Relaxed surfaces of DyIr2Si2 (I4/mmm)

Miller indices refer to the conventional cell with roughly a = 4.1 Å, c = 9.9 Å. A slab's termination, or an adsorbate's site, needn't be the most stable one. Unless it was free, the lattice is the bulk crystal's, which may come from another functional.

A (112) slab (6 Dy, 12 Ir and 12 Si atoms), relaxed in r2SCAN:
30
Lattice="5.7261 0 0 0 5.7381 0 0 0 28.9652" pbc="T T F"
Si 3.285 0 7.68
Dy 4.426 2.869 8.312
Ir 1.597 1.432 8.373
Ir 1.597 4.306 8.373
Si 5.475 0 8.785
Si 1.794 2.869 10.172
Dy 2.857 0 10.719
Ir 5.697 1.426 10.755
Ir 5.697 4.312 10.755
Si 3.908 2.869 11.376
Si 0.372 0 12.634
Ir 4.278 1.433 13.246
Dy 1.412 2.869 13.227
Ir 4.278 4.305 13.246
Si 2.459 0 13.843
Si 4.656 2.869 15.122
Dy 5.703 0 15.739
Ir 2.838 1.436 15.719
Ir 2.838 4.302 15.719
Si 1.017 2.869 16.331
Si 3.207 0 17.589
Ir 1.418 1.443 18.21
Dy 4.259 2.869 18.247
Ir 1.418 4.295 18.21
Si 5.321 0 18.793
Si 1.641 2.869 20.18
Ir 5.518 1.437 20.593
Ir 5.518 4.301 20.593
Dy 2.689 0 20.653
Si 3.831 2.869 21.286

A (100) slab (6 Dy, 12 Ir and 12 Si atoms), relaxed in r2SCAN:
30
Lattice="4.0575 0 0 0 9.9109 0 0 0 25.4837" pbc="T T F"
Si 0 3.586 7.464
Si 0 6.325 7.464
Dy 0 0 7.731
Ir 2.029 2.485 7.764
Ir 2.029 7.426 7.764
Dy 2.029 4.955 9.514
Si 2.029 1.218 9.723
Ir 0 2.457 9.717
Ir 0 7.454 9.717
Si 2.029 8.693 9.723
Dy 0 0 11.736
Ir 2.029 2.495 11.736
Si 0 3.749 11.711
Si 0 6.162 11.711
Ir 2.029 7.416 11.736
Ir 0 2.461 13.747
Dy 2.029 4.955 13.747
Ir 0 7.45 13.747
Si 2.029 1.206 13.772
Si 2.029 8.705 13.772
Ir 2.029 2.498 15.767
Si 0 3.738 15.76
Si 0 6.173 15.76
Ir 2.029 7.413 15.767
Dy 0 0 15.97
Ir 0 2.47 17.72
Ir 0 7.441 17.72
Dy 2.029 4.955 17.753
Si 2.029 1.37 18.02
Si 2.029 8.541 18.02

A (215) slab (8 Dy, 16 Ir and 16 Si atoms), relaxed in r2SCAN:
40
Lattice="8.1064 0 0 -3.0293 7.5192 0 0 0 25.3782" pbc="T T F"
Si 5.439 0.832 7.846
Ir 3.284 0.101 7.917
Si 1.915 2.045 8.153
Dy 2.226 5.15 8.181
Ir 4.177 2.711 8.478
Si -0.715 5.87 9.039
Ir 5.157 5.289 9.136
Dy -0.96 2.818 9.354
Si 3.894 7.276 9.457
Ir 1.076 0.395 9.683
Ir 2.039 3.017 10.374
Dy 4.062 0.549 10.649
Si 4.315 3.679 10.576
Si 0.721 4.973 10.821
Ir 3 5.645 11.01
Ir 7.077 0.687 11.676
Si 1.27 1.325 11.865
Dy -2.024 5.746 12.001
Si 5.807 2.652 12.167
Ir -0.01 3.293 12.341
Ir 1.008 5.886 13.037
Si 3.298 6.526 13.211
Dy 3.022 3.433 13.377
Si 2.758 0.334 13.513
Ir 5.057 0.972 13.702
Ir 6.105 3.534 14.368
Si 0.277 4.205 14.558
Dy -0.034 1.111 14.729
Si 4.79 5.499 14.802
Ir -1.041 6.161 15.004
Ir 2.952 1.264 15.695
Si 5.21 1.902 15.921
Dy 1.959 6.36 16.024
Ir 3.948 3.889 16.242
Si 1.713 3.308 16.339
Ir 4.928 6.468 16.9
Dy -1.228 4.028 17.198
Si -0.917 7.134 17.225
Si 6.695 0.827 17.532
Ir 0.743 1.559 17.461

A (116) slab (8 Dy, 16 Ir and 16 Si atoms), relaxed in r2SCAN:
40
Lattice="5.7381 0 0 0 9.9318 0 0 0 26.13" pbc="T T F"
Si 0 3.276 7.799
Dy 0 0.083 8.307
Ir 1.433 5.096 8.273
Ir 4.305 5.096 8.273
Si 0 6.95 8.311
Si 2.869 0.538 9.013
Dy 2.869 7.496 9.436
Ir 1.455 2.442 9.481
Ir 4.283 2.442 9.481
Si 2.869 4.315 9.916
Si 0 8.044 10.533
Dy 0 4.988 10.845
Ir 1.451 9.903 10.932
Ir 4.287 9.903 10.932
Si 0 1.848 11.261
Si 2.869 5.557 11.997
Ir 1.439 7.43 12.344
Ir 4.299 7.43 12.344
Dy 2.869 2.45 12.367
Si 2.869 9.304 12.776
Si 0 3.059 13.354
Ir 1.43 4.933 13.786
Ir 4.308 4.933 13.786
Dy 0 9.912 13.763
Si 0 6.806 14.133
Si 2.869 0.583 14.869
Ir 1.418 2.46 15.198
Ir 4.32 2.46 15.198
Dy 2.869 7.375 15.285
Si 2.869 4.318 15.597
Si 0 8.047 16.214
Ir 1.414 9.921 16.649
Ir 4.324 9.921 16.649
Dy 0 4.866 16.694
Si 0 1.893 17.117
Dy 2.869 2.348 17.823
Si 2.869 5.413 17.819
Ir 1.436 7.267 17.857
Ir 4.302 7.267 17.857
Si 2.869 9.087 18.331

A (101) slab (8 Dy, 16 Ir and 16 Si atoms), relaxed in r2SCAN:
40
Lattice="5.7261 0 0 -2.851 7.5885 0 0 0 30.3599" pbc="T T F"
Dy -2.364 7.406 7.877
Ir 3.076 0.999 8.756
Ir -1.323 4.853 8.78
Si 0.418 6.315 8.839
Si -0.941 2.57 8.91
Si 1.161 1.793 9.958
Si 2.509 5.492 9.984
Ir 2.937 3.216 10.493
Ir -1.44 7.064 10.515
Dy 0.047 4.342 11.345
Dy 4.316 0.511 11.355
Ir 1.426 1.621 12.366
Ir 2.883 5.426 12.368
Si 3.24 3.108 12.829
Si -1.028 6.901 12.859
Si -0.382 2.316 13.754
Si 1.062 6.103 13.763
Ir 5.71 0.008 14.238
Ir 1.43 3.796 14.241
Dy 2.853 1.088 15.183
Dy -1.439 4.885 15.177
Ir -0.016 2.176 16.118
Ir 1.43 5.965 16.122
Si 1.796 3.656 16.606
Si -2.5 7.458 16.596
Si 3.9 2.864 17.531
Si -0.41 6.661 17.501
Ir 4.256 0.547 17.992
Ir -0.012 4.352 17.994
Dy 1.366 1.631 19.015
Dy 2.823 5.462 19.005
Ir 0.003 6.497 19.845
Ir 4.202 2.757 19.867
Si 4.631 0.481 20.376
Si 0.253 4.18 20.402
Si 2.355 3.403 21.45
Si -1.855 7.246 21.521
Ir 2.737 1.119 21.58
Ir -1.663 4.974 21.603
Dy 0.927 6.156 22.483

A (109) slab (10 Dy, 20 Ir and 20 Si atoms), relaxed in r2SCAN with the first 22 atoms held:
50
Lattice="4.0575 0 0 -2.0287 18.9191 0 0 0 27.4588" pbc="T T F"
Ir 2.029 11.077 11.552
Si 0 15.325 11.715
Si 2.029 4.87 11.921
Ir 0 9.119 12.084
Dy 2.029 17.599 12.349
Ir 2.029 7.161 12.615
Si 0 11.409 12.778
Si 2.029 0.954 12.984
Ir 0 5.203 13.147
Dy 2.029 13.683 13.412
Ir 2.029 3.245 13.678
Si 0 7.493 13.841
Si 0 15.958 14.047
Ir 0 1.287 14.209
Dy 2.029 9.768 14.475
Ir 0 18.248 14.741
Si 0 3.578 14.903
Si 0 12.042 15.109
Ir 2.029 16.29 15.272
Dy 2.029 5.852 15.538
Ir 0 14.332 15.803
Si 2.029 18.581 15.966
Si 0 1.735 7.818
Ir 0 3.965 8.618
Si 2.029 16.654 8.839
Ir 2.029 2.018 8.954
Ir 0 0.031 9.456
Si 2.029 4.399 9.53
Si 2.029 12.732 9.895
Ir 0 16.976 10.006
Dy 0 6.568 10.365
Ir 2.029 15.01 10.537
Si 2.029 0.334 10.619
Si 2.029 8.803 10.832
Ir 0 13.047 11.064
Dy 0 2.637 11.267
Si 0 8.142 16.149
Ir 2.029 12.385 16.356
Dy 2.029 1.918 16.487
Ir 0 10.442 16.876
Si 2.029 14.706 17.128
Si 0 4.087 17.293
Ir 2.029 8.5 17.347
Dy 0 16.895 17.39
Ir 0 6.542 17.909
Ir 2.029 4.605 18.155
Si 2.029 10.78 18.202
Dy 0 12.964 18.454
Si 2.029 6.806 19.146
Dy 0 8.956 19.483

A (118) slab (20 Dy, 40 Ir and 40 Si atoms), relaxed in r2SCAN:
100
Lattice="11.4763 0 0 2.8691 12.5004 0 0 0 26.7705" pbc="T T F"
Si 5.736 2.619 7.815
Si 11.477 2.642 7.865
Dy 8.609 11.977 8.021
Ir 1.424 4.403 8.511
Ir 4.301 4.37 8.498
Ir 7.172 4.37 8.499
Ir 10.054 4.402 8.513
Si 5.739 6.209 8.744
Si 11.474 6.252 8.748
Si 5.722 12.271 8.763
Si 11.493 12.271 8.767
Dy 5.729 9.278 9.06
Dy 11.485 9.284 9.06
Ir 1.444 1.613 9.423
Ir 4.287 1.608 9.418
Ir 7.187 1.607 9.416
Ir 10.034 1.614 9.423
Si 8.608 9.631 9.844
Si 2.868 9.654 9.849
Dy 2.866 6.644 9.934
Si 2.854 3.41 10.033
Si 8.62 3.406 10.031
Dy 8.609 6.613 9.952
Ir 4.304 11.469 10.539
Ir 12.912 11.471 10.542
Ir 7.185 11.479 10.57
Ir 10.027 11.48 10.573
Dy 5.737 3.978 11.029
Dy 11.474 3.999 11.04
Si 5.737 0.823 11.127
Si 11.477 0.794 11.098
Si 5.736 7.061 11.084
Si 11.476 7.072 11.09
Ir 4.289 8.859 11.69
Ir 7.187 8.866 11.684
Ir 10.024 8.871 11.69
Ir 12.928 8.863 11.695
Si 2.865 4.404 12.246
Dy 2.876 1.29 12.266
Dy 8.6 1.282 12.261
Si 8.611 4.409 12.25
Si 5.722 10.678 12.272
Si 11.492 10.679 12.274
Ir 1.438 6.231 12.811
Ir 4.298 6.224 12.806
Ir 7.178 6.23 12.806
Ir 10.037 6.239 12.814
Si 5.735 1.786 13.329
Si 11.48 1.771 13.322
Si 2.872 8.036 13.442
Si 8.603 8.051 13.449
Dy 2.871 11.161 13.398
Dy 8.606 11.162 13.372
Ir 1.429 3.592 13.964
Ir 4.31 3.599 13.965
Ir 7.169 3.592 13.959
Ir 10.046 3.583 13.956
Si 5.742 5.418 14.524
Si 11.472 5.413 14.52
Dy 5.731 8.532 14.504
Dy 11.483 8.541 14.509
Si 5.754 11.645 14.499
Si 11.461 11.644 14.496
Ir 1.42 0.956 15.087
Ir 4.318 0.963 15.08
Ir 7.155 0.959 15.075
Ir 10.06 0.951 15.081
Si 2.87 8.999 15.643
Si 2.871 2.761 15.686
Si 8.607 2.75 15.681
Dy 2.87 5.845 15.741
Dy 8.609 5.823 15.731
Si 8.606 9.029 15.672
Ir 4.291 10.844 16.201
Ir 12.925 10.843 16.198
Ir 7.173 10.853 16.232
Ir 10.04 10.852 16.228
Si 5.754 6.413 16.738
Si 11.464 6.416 16.74
Dy 5.742 3.179 16.837
Dy 11.475 3.209 16.818
Si 5.739 0.168 16.921
Si 11.476 0.191 16.926
Ir 7.163 8.209 17.347
Ir 10.05 8.208 17.348
Ir 4.32 8.214 17.353
Ir 12.896 8.216 17.354
Dy 2.878 0.544 17.71
Dy 8.598 0.538 17.711
Si 2.868 3.614 18.027
Si 8.609 3.57 18.023
Si 5.754 10.052 18.007
Si 11.46 10.051 18.003
Ir 7.183 5.419 18.26
Ir 10.029 5.42 18.258
Ir 1.436 5.453 18.272
Ir 4.307 5.452 18.273
Dy 2.867 10.346 18.75
Si 8.606 7.18 18.905
Si 2.871 7.203 18.955

A (217) slab (20 Dy, 40 Ir and 40 Si atoms), relaxed in r2SCAN:
100
Lattice="9.0728 0 0 1.8146 16.111 0 0 0 26.5025" pbc="T T F"
Dy 1.841 15.854 7.998
Si 8.172 14.536 8.095
Si 8.315 2.742 8.226
Ir 6.462 4.159 8.191
Si 7.339 6.333 8.173
Ir 7.344 12.302 8.221
Si 9.163 10.941 8.357
Ir 9.166 4.923 8.69
Ir 10.002 13.105 8.668
Dy 5.51 1.336 8.893
Dy 6.391 9.41 8.908
Si 3.605 7.96 9.148
Ir 2.694 5.712 9.23
Ir 3.645 13.836 9.248
Si 4.565 16.078 9.155
Si 4.466 4.243 9.345
Si 5.37 12.305 9.381
Ir 5.432 6.482 9.592
Ir 6.345 14.554 9.65
Dy 1.8 2.773 9.893
Dy 2.711 10.886 9.908
Ir 8.191 7.257 10.17
Si 9.124 9.443 10.242
Ir 9.075 15.304 10.231
Si 8.191 1.389 10.331
Si 0.909 5.769 10.682
Si 1.829 13.827 10.683
Ir 1.828 7.98 10.751
Ir 2.746 16.035 10.798
Dy 7.267 4.247 10.906
Dy 8.158 12.343 10.997
Ir 3.616 0.606 11.337
Ir 4.537 8.667 11.294
Si 4.518 2.821 11.393
Si 5.431 10.889 11.396
Si 6.356 7.187 11.669
Ir 7.273 9.417 11.807
Si 7.238 15.235 11.754
Ir 6.339 1.348 11.852
Dy 3.646 5.693 12.062
Dy 4.536 13.761 12.163
Ir 9.081 2.053 12.442
Ir 9.974 10.124 12.396
Si 0.916 4.256 12.545
Si 1.82 12.318 12.558
Si 2.718 8.622 12.845
Si 1.819 0.558 12.926
Ir 2.729 2.77 12.977
Ir 3.633 10.83 12.965
Dy 9.071 7.143 13.252
Dy 9.982 15.218 13.251
Ir 5.436 3.481 13.526
Ir 6.347 11.532 13.538
Si 6.347 5.692 13.576
Si 7.262 13.74 13.657
Si 8.161 10.044 13.945
Si 7.249 1.995 13.957
Ir 8.157 4.197 14.06
Ir 9.079 12.238 14.106
Dy 5.444 8.6 14.34
Dy 4.519 0.558 14.441
Ir 1.826 4.903 14.65
Si 2.742 7.127 14.749
Ir 2.707 12.944 14.696
Si 3.624 15.174 14.833
Si 3.648 3.429 15.109
Si 4.549 11.473 15.107
Ir 4.55 5.645 15.165
Ir 5.443 13.694 15.209
Dy 1.822 10.019 15.505
Dy 0.898 2.004 15.596
Ir 7.234 6.327 15.704
Si 7.257 0.481 15.82
Si 8.151 8.535 15.82
Ir 8.153 14.382 15.751
Si 9.047 4.862 16.172
Ir 0.905 7.057 16.272
Si 9.929 12.918 16.26
Ir 1.789 15.105 16.332
Dy 6.366 3.478 16.609
Dy 7.269 11.475 16.595
Ir 3.635 7.807 16.852
Ir 4.548 15.88 16.911
Si 4.61 10.056 17.122
Si 3.699 2.008 17.157
Ir 5.472 0.538 17.272
Si 5.415 6.283 17.347
Ir 6.335 8.525 17.254
Si 6.375 14.401 17.354
Dy 2.656 4.915 17.609
Dy 3.589 12.951 17.595
Ir 8.073 1.328 17.813
Ir 9.051 9.256 17.834
Si 9.889 11.421 18.145
Ir 1.703 2.091 18.311
Si 8.923 3.509 18.277
Ir 2.636 10.059 18.281
Si 2.641 16.028 18.33
Si 1.808 7.825 18.407
Dy 8.139 6.507 18.505
